Relaxed structures from a DFT study of these cases:
- the sublimation Co2(CO)8(s) → Co2(CO)8(g); molecular crystal, 4 formula units per primitive cell
- the sublimation 1/2 Co2(CO)8(s) → CoC4O4(g); molecular crystal, 4 formula units per primitive cell
- gaseous Co2(CO)8 in the saturated vapor over solid Co2(CO)8; molecular crystal, 4 formula units per primitive cell
- gaseous CoC4O4 in the saturated vapor over solid Co2(CO)8; molecular crystal, 4 formula units per primitive cell
- gaseous CoC4O4, the monomer of Co2(CO)8; 4 formula units per primitive cell

They can include metastable forms, forms that only their symmetry keeps from distorting, and reference structures, such as a clean host or a free molecule. Many lattices were held, and may come from another functional.

The crystal (Co2(CO)8), relaxed in rev-vdW-DF2 with the lattice free:
{"group": "P2_1/m", "cell": {"a": 6.407, "b": 15.428, "c": 11.066, "beta": 90.65}, "sites": [["C", "2e", 0.0185, 0.75, 0.9287], ["C", "2e", 0.1169, 0.25, 0.6908], ["C", "2e", 0.3714, 0.75, 0.0579], ["C", "2e", 0.4712, 0.25, 0.5713], ["C", "4f", 0.0031, 0.612, 0.426], ["C", "4f", 0.1096, 0.6057, 0.0598], ["C", "4f", 0.1714, 0.6275, 0.8006], ["C", "4f", 0.3199, 0.134, 0.433], ["C", "4f", 0.3779, 0.1043, 0.6944], ["C", "4f", 0.4948, 0.6148, 0.9443], ["Co", "4f", 0.2442, 0.6675, 0.9478], ["Co", "4f", 0.2443, 0.1676, 0.5822], ["O", "2e", 0.012, 0.25, 0.7778], ["O", "2e", 0.1628, 0.25, 0.0918], ["O", "2e", 0.3462, 0.75, 0.4426], ["O", "2e", 0.4786, 0.75, 0.1454], ["O", "4f", 0.0261, 0.5624, 0.1294], ["O", "4f", 0.1233, 0.6007, 0.7068], ["O", "4f", 0.1529, 0.5704, 0.4279], ["O", "4f", 0.3507, 0.0764, 0.0533], ["O", "4f", 0.3739, 0.1139, 0.3378], ["O", "4f", 0.4607, 0.0602, 0.7645]]}

A free molecule (8 C, 2 Co and 8 O atoms), relaxed in rev-vdW-DF2:
18
pbc="F F F"
O -2.972 1.351 2.005
O -2.669 -0.201 -2.41
O -1.835 -3.013 0.722
O 2.964 2.144 1.137
O 1.841 0.401 -3.069
O 2.674 -2.411 0.062
O -0.461 2.443 -0.922
O 0.457 -0.656 2.529
C -2.264 0.774 1.298
C -2.097 -0.191 -1.406
C -1.589 -1.906 0.503
C 2.26 1.378 0.636
C 1.592 0.301 -1.946
C 2.1 -1.414 -0.036
C -0.255 1.363 -0.501
C 0.253 -0.352 1.409
Co -1.235 -0.17 0.176
Co 1.235 0.16 -0.185

A free molecule (4 C, 1 Co and 4 O atoms, net moment 1 μB), relaxed in rev-vdW-DF2:
9
pbc="F F F"
O 2.042 2.062 -0.536
O -2.343 1.636 0.736
O 0.076 -1.979 2.188
O 0.225 -1.719 -2.388
C 1.224 1.264 -0.352
C -1.409 1.005 0.474
C 0.018 -1.215 1.32
C 0.167 -1.054 -1.443
Co 0 0 0
